Relaxed structures from a DFT study of interstitial H in amorphous In-Ga-Zn oxide (In:Ga:Zn = 2:2:1)

They can include metastable forms and reference structures, such as a clean host or a free molecule. Learned potentials proposed many of the starting structures, and made any amorphous part.

A periodic cell (Ga28HIn28O98Zn14, charge +1), relaxed in HSE06:
169
Lattice="13.0712 0 0 0 13.0712 0 0 0 13.0712" pbc="T T T"
O 1.296 3.922 0.086
O 12.728 6.289 0.068
O 7.388 12.63 0.147
Ga 1.479 5.794 0.355
O 7.754 7.23 0.432
Ga 11.132 10.426 0.366
O 1.471 11.998 0.439
Ga 7.363 5.43 0.507
O 8.78 4.222 0.634
In 10.815 5.138 0.599
O 3.364 5.481 0.649
O 7.156 10.074 0.737
In 11.012 0.998 0.952
O 11.616 3.292 1.138
In 6.108 8.376 1.075
O 12.487 9.374 1.069
O 10.318 11.929 1.073
O 4.421 9.939 1.219
Ga 1.084 10.348 1.161
O 4.344 0.01 1.344
O 6.527 1.918 1.268
O 3.972 3.052 1.323
In 5.8 11.584 1.259
Ga 4.868 1.653 2.001
Zn 4.568 4.82 2.024
In 12.611 7.58 2.042
O 6.509 5.135 2.117
O 1.157 6.321 2.2
O 10.88 6.476 2.25
O 9.4 1.304 2.275
In 8.126 2.872 2.262
In 8.811 12.371 2.444
O 2.055 9.589 2.582
O 12.183 1.081 2.744
O 0.12 11.272 2.736
In 12.715 3.098 2.789
O 5.207 8.064 2.886
Ga 3.886 9.453 2.986
O 6.888 12.046 3.011
O 1.528 3.574 3.321
Ga 1.95 5.378 3.548
Ga 0.254 12.9 3.458
O 3.744 5.448 3.641
O 4.436 1.58 3.785
O 9.368 4.467 3.777
Ga 10.019 6.23 3.817
O 1.934 0.431 3.875
Ga 0.857 10.062 3.937
O 7.042 3.051 4.026
O 12.767 8.643 4.038
O 4.582 11.057 3.992
In 7.242 5.119 4.117
Zn 3.745 12.821 4.095
Zn 2.627 2.271 4.199
O 8.38 6.955 4.231
O 9.904 12.175 4.172
Zn 10.915 0.712 4.49
O 11.987 3.612 4.647
In 4.529 7.061 4.644
O 3.39 8.743 4.714
Ga 6.357 11.5 4.748
Zn 5.98 1.835 5.079
O 12.608 0.029 5.181
Ga 10.228 3.589 5.212
O 1.348 5.602 5.244
O 11.051 6.784 5.221
O 7.673 10.328 5.303
O 1.417 10.874 5.439
O 9.774 1.871 5.49
O 5.853 5.682 5.463
Ga 11.759 8.468 5.538
O 6.212 0.002 5.723
Zn 0.481 3.792 5.768
In 8.492 8.29 5.816
O 10.25 9.445 5.865
In 3.449 10.477 5.869
In 9.37 11.354 5.932
In 1.341 0.023 6.145
O 1.908 2.361 6.111
O 3.387 12.655 6.165
O 6.541 8.078 6.472
O 4.935 2.467 6.684
O 9.956 4.588 6.722
O 5.295 10.748 6.834
O 3.988 6.972 6.965
In 2.062 5.893 7.087
Ga 5.804 6.524 7.137
In 11.332 6.11 7.205
O 12.467 7.969 7.234
H 1.6 9.587 7.316
Ga 3.237 2.67 7.412
O 0.013 4.853 7.372
In 9.53 1.573 7.538
In 4.997 12.869 7.525
Ga 6.32 9.503 7.627
O 9.286 12.561 7.561
Zn 6.093 3.567 7.703
O 9.173 7.192 7.749
O 2.475 9.786 7.676
O 11.583 2.032 7.934
O 7.955 2.919 7.859
O 2.84 4.297 8.178
O 6.615 5.386 8.231
O 8.032 9.894 8.191
O 0.981 13.006 8.194
In 8.715 5.008 8.397
In 3.492 8.255 8.743
Ga 12.558 0.761 8.844
O 3.441 1.542 8.851
In 12.318 3.743 8.943
O 2.022 6.853 8.913
Ga 12.431 8.771 8.911
O 5.494 8.487 8.973
Ga 9.048 8.551 9.041
Zn 8.106 11.746 8.982
O 6.512 13 9.059
O 10.952 5.397 9.174
O 0.109 10.388 9.191
O 4.017 11.85 9.193
O 10.699 9.245 9.386
In 2.011 11.204 9.387
Zn 7.261 1.72 9.459
O 5.788 3.11 9.639
O 9.267 1.642 9.736
Zn 1.951 1.184 9.971
O 0.228 2.109 10.001
O 11.638 12.856 10.034
In 2.287 5.131 10.096
Zn 11.4 10.904 10.199
O 8.335 4.638 10.407
O 2.753 9.295 10.445
Zn 4.326 2.214 10.521
O 0.337 4.682 10.501
O 12.919 7.866 10.478
Ga 5.311 12.038 10.52
O 9.271 11.753 10.62
O 8.157 8.219 10.657
Zn 6.258 8.809 10.738
O 6.638 10.748 10.732
Ga 10.048 0.332 10.758
Ga 6.616 4.155 10.873
O 1.641 12.581 10.938
In 11.898 6.111 11.043
O 3.744 4.245 11.254
Ga 1.445 8.258 11.315
O 5.246 0.626 11.528
In 9.336 3.149 11.503
O 7.329 2.509 11.656
O 11.19 4.022 11.689
O 2.199 6.617 11.752
O 2.801 1.826 11.91
In 12.956 2.945 12.028
O 12.114 11.123 12.043
O 4.258 11.303 12.017
O 6.117 5.269 12.22
Zn 4.309 6.217 12.225
O 10.202 6.526 12.193
O 4.976 8.182 12.214
In 8.167 10.955 12.198
Ga 0.246 12.483 12.159
O 9.91 1.293 12.297
Ga 9.023 7.867 12.268
Ga 3.695 9.614 12.468
Ga 6.672 1.139 12.655
O 9.701 9.532 12.694
In 3.171 12.972 12.661
O 12.716 1.021 12.769
Ga 3.073 3.488 12.867
O 1.911 9.213 12.877

A periodic cell (Ga28HIn28O98Zn14, charge +1), relaxed in r2SCAN:
169
Lattice="13.0712 0 0 0 13.0712 0 0 0 13.0712" pbc="T T T"
O 12.755 6.345 0.036
O 1.245 3.905 0.192
Ga 11.163 10.43 0.336
O 7.336 12.694 0.303
Ga 1.481 5.78 0.372
O 7.775 7.249 0.383
O 1.477 11.997 0.376
In 10.834 5.167 0.547
Ga 7.351 5.45 0.462
O 8.769 4.239 0.568
O 3.371 5.453 0.686
In 10.988 1.036 0.89
O 10.177 11.905 0.925
O 12.512 9.393 1.032
O 7.275 10.142 1.002
O 11.539 3.3 1.136
In 6.179 8.411 1.14
Ga 1.109 10.363 1.136
O 4.472 9.958 1.232
O 6.49 2.045 1.258
O 4.354 0.022 1.421
O 3.891 3.055 1.485
In 5.821 11.602 1.509
In 12.64 7.599 2.012
Ga 4.886 1.677 2.075
Zn 4.588 4.83 2.067
O 6.511 5.213 2.095
O 1.152 6.296 2.21
O 10.87 6.538 2.188
O 9.407 1.323 2.263
In 8.146 2.918 2.265
In 8.799 12.388 2.466
O 2.095 9.64 2.567
O 12.202 1.111 2.653
In 12.771 3.134 2.696
O 0.106 11.281 2.691
O 5.231 8.092 2.941
Ga 3.914 9.491 3.036
O 6.913 12.175 3.21
O 1.533 3.587 3.403
Ga 0.242 12.924 3.388
Ga 1.963 5.401 3.578
O 9.351 4.526 3.68
O 3.759 5.455 3.685
O 1.954 0.437 3.801
Ga 10.034 6.29 3.765
O 4.477 1.548 3.871
Ga 0.884 10.093 3.911
O 6.996 3.102 4.011
O 12.836 8.635 4.009
O 4.641 11.073 3.985
In 7.252 5.182 4.096
O 10.062 12.186 4.07
Zn 3.745 12.773 4.066
Zn 2.672 2.27 4.171
O 8.407 7.03 4.205
Zn 10.908 0.831 4.392
O 11.973 3.62 4.571
In 4.516 7.088 4.694
O 3.367 8.782 4.742
Ga 6.399 11.518 4.951
O 12.59 0.128 5.111
Zn 6.045 1.851 5.12
Ga 10.216 3.647 5.114
O 1.303 5.645 5.248
O 11.091 6.758 5.193
O 9.643 1.939 5.315
O 7.865 10.418 5.386
O 1.42 10.97 5.378
O 5.888 5.691 5.481
Ga 11.881 8.41 5.536
Zn 0.452 3.782 5.72
In 8.57 8.352 5.806
O 6.393 0.09 5.862
O 10.399 9.437 5.881
In 9.651 11.389 5.881
In 1.37 0.041 6.009
In 3.384 10.455 6.015
O 1.869 2.317 6.09
O 3.412 12.671 6.186
O 6.601 8.117 6.474
O 9.879 4.579 6.667
O 5.433 10.816 6.683
O 4.907 2.315 6.798
O 4.024 6.954 6.943
In 2.011 5.907 7.104
Ga 5.856 6.555 7.135
In 11.325 6.067 7.196
O 12.531 7.902 7.242
In 9.413 1.776 7.389
Ga 3.166 2.629 7.418
O 0.004 4.799 7.358
O 10.15 12.76 7.365
In 5.049 12.978 7.539
Ga 6.372 9.564 7.607
O 11.505 2.098 7.718
O 9.196 7.22 7.729
Zn 5.95 3.596 7.767
O 2.656 9.814 7.816
O 7.822 2.978 7.855
O 0.461 12.771 7.94
O 2.892 4.295 8.14
Ga 11.771 0.337 8.159
O 8.084 9.977 8.236
O 6.547 5.397 8.294
H 0.335 11.779 8.274
In 8.674 5.039 8.41
In 3.561 8.219 8.688
Ga 12.56 8.867 8.835
O 3.168 1.477 8.855
In 12.31 3.641 8.93
O 2.069 6.827 8.946
O 5.572 8.585 8.985
Ga 9.118 8.584 9.018
O 10.901 5.33 9.145
O 0.199 10.534 9.101
O 6.613 12.997 9.12
O 4.179 11.895 9.19
O 10.782 9.299 9.306
Zn 7.901 11.546 9.377
Zn 7.253 1.737 9.516
Zn 1.502 0.969 9.618
O 9.277 1.68 9.628
In 2.312 10.961 9.552
O 5.645 3.021 9.663
O 11.602 12.859 9.898
O 0.106 2.129 10.036
In 2.328 5.083 10.092
Zn 11.332 10.923 10.222
O 8.23 4.636 10.409
O 12.964 7.947 10.438
Zn 4.071 2.17 10.522
O 0.35 4.728 10.46
O 2.881 9.145 10.548
O 8.194 8.223 10.602
Ga 5.336 12.061 10.614
Ga 10.063 0.396 10.689
O 9.291 11.782 10.722
Zn 6.306 8.822 10.77
O 1.64 12.525 10.808
Ga 6.502 4.098 10.871
O 6.704 10.788 10.916
In 11.928 6.133 10.969
O 3.716 4.168 11.307
Ga 1.473 8.193 11.359
In 9.321 3.217 11.506
O 5.195 0.627 11.592
O 7.314 2.465 11.606
O 11.211 4.044 11.68
O 2.237 6.565 11.781
O 4.139 11.274 11.93
O 2.74 1.827 12.046
In 13.012 2.931 11.969
O 12.125 11.133 11.997
O 10.22 6.529 12.11
Ga 0.274 12.49 12.072
O 9.867 1.324 12.243
O 6.066 5.247 12.219
Ga 9.046 7.869 12.216
Zn 4.307 6.236 12.275
O 5.056 8.183 12.266
Ga 3.731 9.577 12.505
In 8.286 11.062 12.452
O 12.694 0.993 12.724
Ga 6.63 1.17 12.694
O 9.743 9.508 12.669
In 3.199 12.991 12.694
O 1.935 9.165 12.918
Ga 3.048 3.464 12.97

A periodic cell (Ga28HIn28O98Zn14, charge +1), relaxed in HSE06:
169
Lattice="13.0712 0 0 0 13.0712 0 0 0 13.0712" pbc="T T T"
O 12.747 6.339 0.041
O 1.247 3.906 0.146
Ga 11.162 10.438 0.348
O 7.351 12.685 0.303
Ga 1.472 5.772 0.364
O 7.758 7.252 0.379
O 1.497 11.991 0.378
Ga 7.343 5.454 0.471
O 8.76 4.249 0.598
In 10.822 5.168 0.555
O 3.355 5.453 0.673
In 10.996 1.029 0.898
O 12.511 9.398 1.047
O 7.253 10.13 0.97
O 10.212 11.918 0.966
O 11.56 3.314 1.137
In 6.163 8.416 1.119
Ga 1.115 10.358 1.136
O 4.471 9.991 1.218
O 6.489 2.029 1.26
O 4.386 0.02 1.396
O 3.896 3.057 1.455
In 5.846 11.604 1.52
In 12.633 7.595 2
Ga 4.873 1.68 2.055
Zn 4.564 4.836 2.058
O 6.49 5.231 2.094
O 9.401 1.331 2.241
O 1.138 6.297 2.205
O 10.88 6.529 2.198
In 8.133 2.906 2.258
In 8.834 12.401 2.481
O 2.101 9.639 2.564
O 12.197 1.109 2.665
In 12.734 3.126 2.728
O 0.124 11.286 2.692
O 5.211 8.102 2.905
Ga 3.921 9.516 3.022
O 6.961 12.129 3.201
O 1.51 3.583 3.378
Ga 0.247 12.926 3.389
Ga 1.933 5.392 3.572
O 9.356 4.541 3.704
O 3.725 5.47 3.668
O 1.956 0.428 3.807
O 4.467 1.562 3.848
Ga 10.045 6.296 3.777
Ga 0.888 10.089 3.905
O 7.013 3.116 4.005
O 12.834 8.64 4.012
O 4.664 11.087 3.966
In 7.262 5.196 4.067
O 10.061 12.2 4.099
Zn 3.759 12.785 4.094
Zn 2.646 2.267 4.164
O 8.425 7.038 4.213
Zn 10.923 0.828 4.444
O 11.963 3.606 4.594
In 4.495 7.095 4.649
O 3.395 8.804 4.733
Ga 6.409 11.506 4.938
O 12.613 0.126 5.112
Zn 6.021 1.867 5.108
Ga 10.205 3.659 5.135
O 11.103 6.75 5.204
O 9.654 1.951 5.342
O 1.316 5.617 5.261
O 5.887 5.738 5.416
O 7.87 10.419 5.412
O 1.438 10.966 5.365
Ga 11.88 8.404 5.537
Zn 0.445 3.776 5.742
O 6.36 0.083 5.827
In 8.577 8.348 5.813
O 10.396 9.431 5.869
In 9.655 11.375 5.885
In 1.38 0.026 6.007
In 3.385 10.449 6.019
O 1.871 2.307 6.091
O 3.412 12.659 6.189
O 6.627 8.114 6.491
O 9.881 4.596 6.683
O 5.434 10.799 6.678
O 4.901 2.324 6.801
O 4.027 6.953 6.922
In 2.038 5.888 7.101
Ga 5.853 6.548 7.087
In 11.331 6.068 7.21
O 12.512 7.906 7.247
O 10.154 12.765 7.341
In 9.42 1.773 7.404
Ga 3.162 2.621 7.422
O 13.069 4.798 7.372
In 5.069 12.934 7.517
Ga 6.376 9.555 7.61
O 11.495 2.099 7.749
O 9.204 7.228 7.742
Zn 5.964 3.579 7.783
O 2.673 9.825 7.82
O 7.838 2.967 7.862
O 0.444 12.769 7.92
O 2.88 4.287 8.142
Ga 11.762 0.333 8.155
O 6.567 5.395 8.232
O 8.075 9.972 8.257
H 0.339 11.799 8.254
In 8.675 5.044 8.405
In 3.556 8.22 8.672
Ga 12.557 8.858 8.842
O 3.132 1.507 8.877
In 12.306 3.651 8.941
O 2.093 6.813 8.928
O 5.552 8.595 8.982
Ga 9.123 8.588 9.029
O 0.207 10.515 9.106
O 6.61 12.989 9.091
O 10.903 5.332 9.151
O 4.166 11.917 9.177
O 10.786 9.3 9.318
Zn 7.898 11.543 9.392
Zn 7.253 1.724 9.514
O 9.269 1.66 9.64
In 2.315 10.96 9.559
Zn 1.492 1.003 9.68
O 5.666 3.021 9.681
O 11.583 12.85 9.883
O 0.074 2.15 10.07
In 2.301 5.083 10.091
Zn 11.39 10.918 10.222
O 8.239 4.615 10.395
O 12.967 7.93 10.435
Zn 4.08 2.173 10.515
O 0.331 4.742 10.457
O 2.868 9.139 10.53
O 8.203 8.237 10.618
Ga 5.325 12.059 10.599
Ga 10.063 0.382 10.697
O 9.272 11.788 10.746
Zn 6.303 8.819 10.759
O 1.614 12.516 10.801
Ga 6.526 4.082 10.892
O 6.685 10.791 10.916
In 11.919 6.135 10.981
O 3.693 4.171 11.291
Ga 1.476 8.189 11.351
In 9.328 3.201 11.488
O 5.223 0.61 11.585
O 7.331 2.46 11.629
O 11.189 4.058 11.696
O 2.227 6.564 11.774
O 4.1 11.272 11.886
O 2.774 1.803 12.046
In 12.965 2.938 11.996
O 12.125 11.148 12.018
O 10.227 6.547 12.13
Ga 0.286 12.494 12.098
O 9.915 1.338 12.236
O 6.073 5.242 12.216
Ga 9.045 7.879 12.234
Zn 4.297 6.222 12.263
O 5.043 8.188 12.268
In 8.264 11.05 12.444
Ga 3.727 9.585 12.503
O 12.708 0.995 12.75
Ga 6.637 1.154 12.7
O 9.732 9.52 12.702
In 3.214 12.979 12.698
Ga 3.04 3.456 12.948
O 1.935 9.173 12.903

A periodic cell (Ga28HIn28O98Zn14, charge +1), relaxed in r2SCAN:
169
Lattice="13.0712 0 0 0 13.0712 0 0 0 13.0712" pbc="T T T"
O 12.755 6.301 0.072
O 1.299 3.929 0.179
O 7.369 12.656 0.241
Ga 1.515 5.808 0.381
O 7.771 7.238 0.439
Ga 11.121 10.464 0.363
Ga 7.387 5.436 0.495
O 1.525 11.962 0.463
O 8.81 4.225 0.583
In 10.838 5.15 0.592
O 3.411 5.474 0.679
O 7.161 10.086 0.818
In 11.012 0.967 0.932
O 12.479 9.391 1.005
O 10.222 11.936 1.034
O 11.639 3.282 1.104
In 6.101 8.366 1.109
O 4.391 9.876 1.241
Ga 1.102 10.313 1.159
O 6.51 1.956 1.293
In 5.731 11.55 1.331
O 4.313 0.013 1.408
O 3.948 3.039 1.403
In 12.634 7.598 2.017
Ga 4.876 1.646 2.068
Zn 4.607 4.807 2.059
O 6.57 5.061 2.124
O 9.379 1.349 2.218
O 1.191 6.339 2.212
O 10.878 6.507 2.229
In 8.112 2.942 2.273
In 8.689 12.443 2.397
O 2.024 9.546 2.593
O 12.172 1.085 2.735
In 12.787 3.095 2.741
O 0.08 11.274 2.699
O 5.23 8.047 2.948
Ga 3.863 9.418 3.032
O 6.807 12.067 3.088
O 1.568 3.599 3.37
Ga 0.245 12.892 3.456
Ga 1.993 5.413 3.573
O 9.364 4.467 3.733
O 3.795 5.44 3.68
O 1.919 0.476 3.846
Ga 10.004 6.242 3.782
O 4.458 1.545 3.855
Ga 0.829 10.075 3.925
O 12.747 8.644 4.019
O 4.536 11.031 4.007
O 7.034 3.035 4.072
O 9.884 12.224 4.087
Zn 3.694 12.775 4.081
Zn 2.675 2.289 4.218
In 7.219 5.105 4.181
O 8.355 6.944 4.213
Zn 10.912 0.747 4.433
O 12.017 3.642 4.601
In 4.559 7.063 4.732
O 3.349 8.715 4.74
Ga 6.287 11.456 4.846
Zn 6.024 1.792 5.121
Ga 10.26 3.604 5.149
O 12.574 0.047 5.176
O 1.339 5.65 5.249
O 11.006 6.776 5.224
O 7.689 10.287 5.287
O 1.408 10.99 5.345
O 9.751 1.888 5.435
Ga 11.788 8.438 5.544
O 5.856 5.613 5.58
Zn 0.504 3.813 5.747
O 6.34 0.002 5.795
In 8.512 8.26 5.816
In 9.39 11.321 5.803
O 10.283 9.435 5.884
In 3.349 10.431 5.971
In 1.35 0.055 6.11
O 1.913 2.374 6.118
O 3.405 12.671 6.163
O 6.536 8.057 6.441
O 9.978 4.513 6.732
O 5.358 10.777 6.727
O 4.944 2.346 6.775
O 3.995 6.995 6.974
In 2.045 5.963 7.108
In 11.352 6.066 7.198
Ga 5.798 6.547 7.23
O 12.486 7.915 7.227
Ga 3.22 2.675 7.442
O 0.05 4.838 7.384
In 9.572 1.774 7.501
O 9.465 12.592 7.496
In 5.015 12.93 7.522
Ga 6.329 9.511 7.572
Zn 6.033 3.598 7.716
O 9.155 7.17 7.742
O 11.654 2.07 7.831
O 7.907 2.976 7.835
O 2.531 9.836 7.753
H 10.217 12.389 8.099
O 2.906 4.345 8.155
O 8.051 9.906 8.178
O 1.002 12.999 8.168
O 6.574 5.393 8.341
In 8.701 5.032 8.411
In 3.497 8.348 8.723
Ga 12.556 0.737 8.755
O 3.359 1.604 8.928
O 5.551 8.482 8.943
Ga 12.507 8.766 8.876
In 12.35 3.721 8.97
O 2.055 6.879 8.966
Ga 9.071 8.542 9.034
O 6.554 13.016 9.09
O 10.962 5.377 9.175
Zn 7.884 11.573 9.213
O 4.064 11.925 9.205
O 0.109 10.378 9.319
In 2.029 11.208 9.263
O 10.733 9.214 9.352
Zn 7.272 1.734 9.452
O 11.34 12.719 9.527
O 9.28 1.688 9.667
O 5.786 3.085 9.65
Zn 1.896 1.184 10.036
O 0.105 1.996 10.054
In 2.355 5.131 10.096
Zn 11.432 10.851 10.211
O 8.34 4.646 10.428
O 0.403 4.623 10.523
O 12.952 7.849 10.465
O 2.844 9.287 10.545
Zn 4.291 2.25 10.556
O 8.164 8.22 10.642
Ga 5.291 12.063 10.568
Ga 10.032 0.322 10.657
Zn 6.266 8.794 10.731
O 9.212 11.759 10.657
O 6.651 10.764 10.752
Ga 6.615 4.149 10.873
O 1.657 12.539 10.926
In 11.934 6.103 11.034
O 3.768 4.197 11.294
Ga 1.479 8.236 11.305
In 9.357 3.167 11.524
O 5.214 0.657 11.578
O 7.356 2.481 11.654
O 11.221 4.044 11.675
O 2.236 6.593 11.775
O 2.732 1.833 11.96
O 12.018 11.288 12.026
In 12.97 2.942 12.084
O 4.322 11.303 12.09
O 10.03 1.286 12.194
O 6.121 5.258 12.23
O 10.221 6.535 12.174
O 5.021 8.174 12.215
Ga 0.321 12.472 12.208
Zn 4.335 6.234 12.25
Ga 9.035 7.868 12.256
In 8.183 10.983 12.305
Ga 3.688 9.593 12.427
Ga 6.656 1.159 12.694
O 9.717 9.533 12.677
In 3.201 12.986 12.681
O 12.784 1.006 12.827
Ga 3.075 3.484 12.928
O 1.907 9.162 12.905

A periodic cell (Ga28HIn28O98Zn14, charge +1), relaxed in HSE06:
169
Lattice="13.0712 0 0 0 13.0712 0 0 0 13.0712" pbc="T T T"
O 1.29 3.922 0.141
O 12.742 6.295 0.068
O 7.375 12.652 0.248
Ga 1.497 5.796 0.368
O 7.752 7.246 0.43
Ga 11.122 10.466 0.366
Ga 7.373 5.446 0.508
O 1.526 11.962 0.459
O 8.795 4.242 0.625
In 10.821 5.151 0.595
O 3.386 5.467 0.662
O 7.152 10.086 0.814
In 11.016 0.968 0.937
O 12.478 9.395 1.018
O 11.636 3.297 1.12
In 6.089 8.38 1.091
O 10.253 11.941 1.065
O 4.399 9.918 1.227
Ga 1.106 10.312 1.156
O 6.504 1.955 1.294
O 4.346 0.015 1.381
O 3.942 3.04 1.382
In 5.763 11.559 1.366
Zn 4.576 4.813 2.049
In 12.622 7.596 2.004
Ga 4.863 1.653 2.053
O 6.533 5.106 2.122
O 9.375 1.345 2.2
O 1.164 6.333 2.203
O 10.884 6.501 2.234
In 8.108 2.922 2.266
In 8.732 12.439 2.422
O 2.035 9.555 2.586
O 12.171 1.082 2.743
O 0.1 11.276 2.703
In 12.747 3.09 2.767
O 5.207 8.059 2.91
Ga 3.872 9.449 3.015
O 6.861 12.042 3.094
O 1.532 3.592 3.361
Ga 0.25 12.891 3.458
Ga 1.951 5.403 3.567
O 3.747 5.452 3.657
O 4.447 1.558 3.836
O 9.368 4.481 3.756
Ga 10.022 6.245 3.794
O 1.922 0.464 3.856
Ga 0.839 10.071 3.919
O 12.752 8.646 4.018
O 4.562 11.046 3.995
O 7.045 3.055 4.055
In 7.233 5.125 4.138
O 9.897 12.232 4.116
Zn 3.706 12.787 4.113
Zn 2.647 2.284 4.215
O 8.382 6.955 4.221
Zn 10.931 0.748 4.478
O 12.002 3.627 4.622
In 4.521 7.065 4.676
O 3.369 8.741 4.726
Ga 6.306 11.452 4.845
Zn 6.001 1.818 5.111
O 12.595 0.037 5.18
Ga 10.247 3.616 5.173
O 11.035 6.759 5.23
O 1.345 5.636 5.26
O 7.707 10.296 5.31
O 1.424 10.979 5.339
O 9.765 1.899 5.461
O 5.852 5.668 5.489
Ga 11.798 8.424 5.542
O 6.306 0.006 5.771
Zn 0.497 3.809 5.761
In 8.52 8.256 5.823
In 9.418 11.301 5.808
O 10.288 9.418 5.87
In 3.354 10.427 5.97
In 1.353 0.034 6.117
O 1.91 2.366 6.122
O 3.403 12.658 6.173
O 6.57 8.058 6.468
O 9.973 4.536 6.745
O 5.366 10.761 6.72
O 4.933 2.372 6.769
O 3.998 6.99 6.948
In 2.067 5.944 7.104
In 11.356 6.068 7.212
Ga 5.795 6.531 7.16
O 12.471 7.916 7.233
Ga 3.213 2.67 7.445
O 0.043 4.839 7.39
In 9.579 1.76 7.515
O 9.515 12.591 7.47
In 5.032 12.879 7.504
Ga 6.333 9.503 7.584
Zn 6.046 3.577 7.734
O 7.926 2.957 7.84
O 9.167 7.177 7.755
O 2.56 9.851 7.758
O 11.642 2.076 7.866
H 10.239 12.385 8.096
O 2.889 4.338 8.158
O 8.045 9.905 8.203
O 0.982 12.993 8.161
O 6.592 5.388 8.261
In 8.696 5.034 8.402
In 3.491 8.344 8.714
Ga 12.556 0.743 8.772
O 3.329 1.631 8.946
O 2.077 6.864 8.948
Ga 12.503 8.758 8.881
In 12.352 3.73 8.97
O 5.526 8.512 8.953
Ga 9.078 8.547 9.043
O 6.553 13.002 9.063
O 10.972 5.376 9.182
Zn 7.873 11.558 9.248
O 4.06 11.944 9.193
O 0.13 10.359 9.314
In 2.033 11.213 9.262
Zn 7.272 1.718 9.439
O 10.739 9.223 9.358
O 11.338 12.719 9.532
O 9.272 1.666 9.679
O 5.81 3.083 9.671
Zn 1.888 1.196 10.074
O 0.094 2.005 10.067
In 2.331 5.128 10.093
Zn 11.473 10.854 10.207
O 8.347 4.625 10.409
Zn 4.298 2.249 10.55
O 0.385 4.626 10.521
O 12.955 7.832 10.458
O 2.837 9.27 10.534
Ga 5.278 12.065 10.563
Ga 10.035 0.31 10.668
O 8.172 8.23 10.652
Zn 6.265 8.795 10.729
O 9.195 11.768 10.684
O 6.637 10.772 10.772
Ga 6.639 4.127 10.902
O 1.633 12.535 10.918
In 11.925 6.101 11.041
O 3.743 4.194 11.282
Ga 1.479 8.232 11.3
In 9.368 3.147 11.496
O 5.242 0.651 11.565
O 7.377 2.486 11.691
O 11.204 4.048 11.694
O 2.222 6.588 11.767
O 2.757 1.807 11.969
O 4.274 11.307 12.043
O 12.02 11.293 12.035
In 12.939 2.943 12.093
O 10.065 1.294 12.189
O 6.125 5.255 12.228
Zn 4.323 6.222 12.242
O 10.222 6.546 12.185
O 5.009 8.178 12.223
Ga 0.32 12.479 12.216
Ga 9.032 7.875 12.268
In 8.167 10.982 12.313
Ga 3.681 9.599 12.417
Ga 6.66 1.149 12.701
O 9.704 9.542 12.702
In 3.203 12.972 12.689
O 12.783 1.012 12.836
Ga 3.062 3.478 12.913
O 1.904 9.172 12.893
